Relaxed structures: Fm-3m Co2FeSi(110) on Fd-3m YPt2(110)

2 cells of Co2FeSi(110) on 1 of YPt2(110), with [001] along [1-10]; the film is strained by −3.4% and −3.4% in the plane and +3.7% along its normal. The learned potential PET-MAD placed the film on the substrate, for up to three pairs of terminations. DFT then relaxed up to 6 Å on each side of the interface, with the rest of the substrate held and the rest of the film rigid, and the same atoms of each slab alone.

The interface (24 Co, 12 Fe, 20 Pt, 12 Si and 10 Y atoms), relaxed in r2SCAN+rVV10:
78
Lattice="5.3971 0 0 0 7.6326 0 0 0 38.4" pbc="T T F"
Y 2.7 3.676 7.138
Y 0.004 5.869 7.135
Pt 4.052 0.95 7.467
Pt 1.351 0.961 7.467
Pt 5.393 3.143 8.075
Pt 2.696 6.404 8.078
Y 0.008 0.009 9.849
Y 2.706 1.896 9.849
Pt 1.355 4.763 9.757
Pt 4.054 4.778 9.755
Pt 5.395 2.851 11.029
Pt 2.699 6.691 11.028
Pt 1.349 0.954 12.397
Pt 4.048 0.954 12.397
Y 2.699 3.816 12.397
Y 0 5.724 12.397
Pt 0 2.862 13.746
Pt 2.699 6.679 13.746
Pt 1.336 4.78 15.035
Pt 4.034 4.762 15.05
Y 2.695 1.957 15.175
Y 5.396 7.589 15.171
Pt 0.016 2.949 16.416
Pt 2.68 6.594 16.416
Pt 4.057 0.949 17.625
Pt 1.359 0.961 17.698
Y 2.688 3.688 18.172
Y 0.028 5.854 18.164
Pt 5.354 2.903 19.022
Pt 2.753 6.641 19.022
Co 2.725 0.936 20.988
Co 5.383 0.983 20.99
Fe 1.433 2.869 20.981
Si 3.998 2.887 20.994
Co 0 4.754 21.037
Co 2.71 4.797 21.039
Fe 1.278 6.683 20.98
Si 4.11 6.665 20.993
Si 1.355 0.96 22.93
Fe 4.054 0.96 22.948
Co 0.014 2.864 23.01
Co 2.695 2.868 23.03
Si 1.355 4.777 22.96
Fe 4.054 4.777 22.978
Co 0.016 6.685 23.029
Co 2.696 6.689 23.009
Co -0.001 0.959 25.001
Co 2.711 0.962 25.001
Fe 1.352 2.867 25.003
Si 4.057 2.867 25
Co 0.001 4.778 25.011
Co 2.71 4.776 25.011
Fe 1.359 6.687 25.003
Si 4.051 6.687 25
Si 1.355 0.959 27.006
Fe 4.054 0.959 27.006
Co 0.006 2.867 27.006
Co 2.705 2.867 27.006
Si 1.355 4.775 27.006
Fe 4.054 4.775 27.006
Co 0.006 6.683 27.006
Co 2.705 6.683 27.006
Co 0.006 0.959 29.056
Co 2.705 0.959 29.056
Fe 1.355 2.867 29.056
Si 4.054 2.867 29.056
Co 0.006 4.775 29.056
Co 2.705 4.775 29.056
Fe 1.355 6.683 29.056
Si 4.054 6.683 29.056
Si 1.355 0.959 31.105
Fe 4.054 0.959 31.105
Co 0.006 2.867 31.105
Co 2.705 2.867 31.105
Si 1.355 4.775 31.105
Fe 4.054 4.775 31.105
Co 0.006 6.683 31.105
Co 2.705 6.683 31.105

The strained slab of Fm-3m Co2FeSi(110) alone (24 Co, 12 Fe and 12 Si atoms), relaxed in r2SCAN+rVV10:
48
Lattice="5.3971 0 0 0 7.6326 0 0 0 24" pbc="T T F"
Fe 1.359 2.861 6.938
Si 4.058 2.861 6.932
Fe 1.359 6.677 6.938
Si 4.058 6.677 6.932
Co 2.75 0.952 7.088
Co 5.365 0.952 7.088
Co 2.75 4.769 7.088
Co 5.365 4.769 7.088
Si 1.359 0.952 8.965
Fe 4.058 0.952 9.02
Co 0.023 2.861 9.023
Co 2.695 2.861 9.023
Si 1.359 4.769 8.965
Fe 4.058 4.769 9.02
Co 0.023 6.677 9.023
Co 2.695 6.677 9.023
Co 0.008 0.953 11.031
Co 2.711 0.953 11.032
Fe 1.359 2.861 11.008
Si 4.058 2.861 11.008
Co 0.008 4.769 11.031
Co 2.711 4.769 11.032
Fe 1.359 6.677 11.008
Si 4.058 6.677 11.008
Si 1.359 0.953 13.025
Fe 4.058 0.953 13.025
Co 0.01 2.861 13.025
Co 2.709 2.861 13.025
Si 1.359 4.769 13.025
Fe 4.058 4.769 13.025
Co 0.01 6.677 13.025
Co 2.709 6.677 13.025
Co 0.01 0.953 15.074
Co 2.709 0.953 15.074
Fe 1.359 2.861 15.074
Si 4.058 2.861 15.074
Co 0.01 4.769 15.074
Co 2.709 4.769 15.074
Fe 1.359 6.677 15.074
Si 4.058 6.677 15.074
Si 1.359 0.953 17.123
Fe 4.058 0.953 17.123
Co 0.01 2.861 17.123
Co 2.709 2.861 17.123
Si 1.359 4.769 17.123
Fe 4.058 4.769 17.123
Co 0.01 6.677 17.123
Co 2.709 6.677 17.123

The interface (24 Co, 12 Fe, 20 Pt, 12 Si and 10 Y atoms), relaxed in r2SCAN+rVV10:
78
Lattice="5.3971 0 0 0 7.6326 0 0 0 38.4" pbc="T T F"
Pt 2.7 7.082 6.775
Y 2.7 1.998 7.813
Y 0.003 7.428 7.765
Pt 1.338 4.702 8.185
Pt 4.061 4.707 8.186
Pt 5.395 2.526 8.885
Pt 2.697 6.668 9.337
Pt 1.348 0.966 10.619
Pt 4.051 0.961 10.622
Y 2.702 3.785 10.624
Y 0.003 5.72 10.646
Pt 0.001 2.923 11.836
Pt 2.697 6.707 11.976
Y 0 0 13.26
Y 2.699 1.908 13.26
Pt 1.349 4.77 13.26
Pt 4.048 4.77 13.26
Pt 2.709 6.793 14.54
Pt 5.389 2.813 14.617
Y 2.692 3.797 15.862
Y 5.384 5.717 16.017
Pt 4.068 0.939 16.085
Pt 1.376 0.97 16.051
Pt 2.656 6.405 17.094
Pt 0.032 2.964 17.41
Y 0.053 0.044 18.721
Y 2.743 2.307 18.721
Pt 4.083 4.851 18.885
Pt 1.354 4.837 18.955
Pt 2.757 7.233 19.513
Si 0.039 5.122 21.125
Fe 2.753 5.135 21.196
Fe 2.749 1.302 21.403
Co 1.372 3.21 21.368
Co 4.12 3.21 21.369
Si 0.049 1.326 21.496
Co 1.343 7.031 21.564
Co 4.154 7.034 21.576
Si 2.747 3.23 23.306
Fe 0.05 3.239 23.358
Co 1.409 5.125 23.376
Co 4.086 5.124 23.378
Si 2.747 7.034 23.432
Co 1.413 1.325 23.467
Co 4.083 1.325 23.468
Fe 0.052 7.03 23.473
Si 0.05 1.319 25.431
Fe 2.749 1.321 25.435
Co 1.393 3.225 25.414
Co 4.104 3.225 25.414
Si 0.05 5.124 25.389
Fe 2.748 5.121 25.387
Co 1.399 7.034 25.455
Co 4.099 7.034 25.454
Co 1.399 1.313 27.429
Co 4.098 1.313 27.429
Fe 0.05 3.221 27.429
Si 2.749 3.221 27.429
Co 1.399 5.129 27.429
Co 4.098 5.129 27.429
Fe 0.05 7.037 27.429
Si 2.749 7.037 27.429
Si 0.05 1.313 29.478
Fe 2.749 1.313 29.478
Co 1.399 3.221 29.478
Co 4.098 3.221 29.478
Si 0.05 5.129 29.478
Fe 2.749 5.129 29.478
Co 1.399 7.037 29.478
Co 4.098 7.037 29.478
Co 1.399 1.313 31.528
Co 4.098 1.313 31.528
Fe 0.05 3.221 31.528
Si 2.749 3.221 31.528
Co 1.399 5.129 31.528
Co 4.098 5.129 31.528
Fe 0.05 7.037 31.528
Si 2.749 7.037 31.528

The interface (24 Co, 12 Fe, 20 Pt, 12 Si and 10 Y atoms), relaxed in r2SCAN+rVV10:
78
Lattice="5.3971 0 0 0 7.6326 0 0 0 38.4" pbc="T T F"
Pt 5.391 2.519 6.956
Pt 2.693 7.035 6.962
Y 2.693 2.052 7.88
Y 5.394 7.498 7.885
Pt 1.345 4.776 8.225
Pt 4.043 4.769 8.225
Pt 0.001 2.881 9.537
Pt 2.699 6.658 9.541
Pt 1.353 0.957 10.837
Pt 4.052 0.952 10.839
Y 2.7 3.793 10.821
Y 0 5.747 10.822
Pt 0 2.862 12.171
Pt 2.699 6.679 12.171
Y 0 0 13.521
Y 2.699 1.908 13.521
Pt 1.349 4.77 13.521
Pt 4.048 4.77 13.521
Pt 2.697 6.719 14.83
Pt 0 2.861 14.883
Y 2.699 3.843 16.127
Y 0 5.645 16.102
Pt 1.351 0.955 16.183
Pt 4.049 0.952 16.182
Pt 2.699 6.628 17.528
Pt 5.396 2.82 17.654
Y -0.001 7.433 18.609
Y 2.698 2.038 18.714
Pt 1.351 4.776 18.93
Pt 4.042 4.774 18.93
Fe 5.394 1.312 20.958
Si 2.696 5.065 21.021
Fe 5.394 5.073 21.076
Co 1.385 6.996 21.115
Co 4.005 6.996 21.114
Co 1.358 3.158 21.207
Co 4.033 3.157 21.207
Si 2.695 1.252 21.344
Si 5.394 7.008 23.05
Fe 2.695 3.196 23.14
Si 5.394 3.188 23.123
Co 1.339 5.103 23.136
Co 4.052 5.103 23.136
Fe 2.696 7 23.124
Co 1.316 1.279 23.204
Co 4.075 1.279 23.204
Si 2.695 5.099 25.139
Fe 5.394 5.1 25.137
Si 2.695 1.279 25.154
Fe 5.394 1.278 25.177
Co 1.351 3.192 25.166
Co 4.04 3.192 25.166
Co 1.351 7.002 25.152
Co 4.04 7.002 25.152
Co 1.346 1.28 27.161
Co 4.045 1.28 27.161
Fe 2.695 3.189 27.161
Si 5.394 3.189 27.161
Co 1.346 5.097 27.161
Co 4.045 5.097 27.161
Fe 2.695 7.005 27.161
Si 5.394 7.005 27.161
Si 2.695 1.28 29.21
Fe 5.394 1.28 29.21
Co 1.346 3.189 29.21
Co 4.045 3.189 29.21
Si 2.695 5.097 29.21
Fe 5.394 5.097 29.21
Co 1.346 7.005 29.21
Co 4.045 7.005 29.21
Co 1.346 1.28 31.26
Co 4.045 1.28 31.26
Fe 2.695 3.189 31.26
Si 5.394 3.189 31.26
Co 1.346 5.097 31.26
Co 4.045 5.097 31.26
Fe 2.695 7.005 31.26
Si 5.394 7.005 31.26
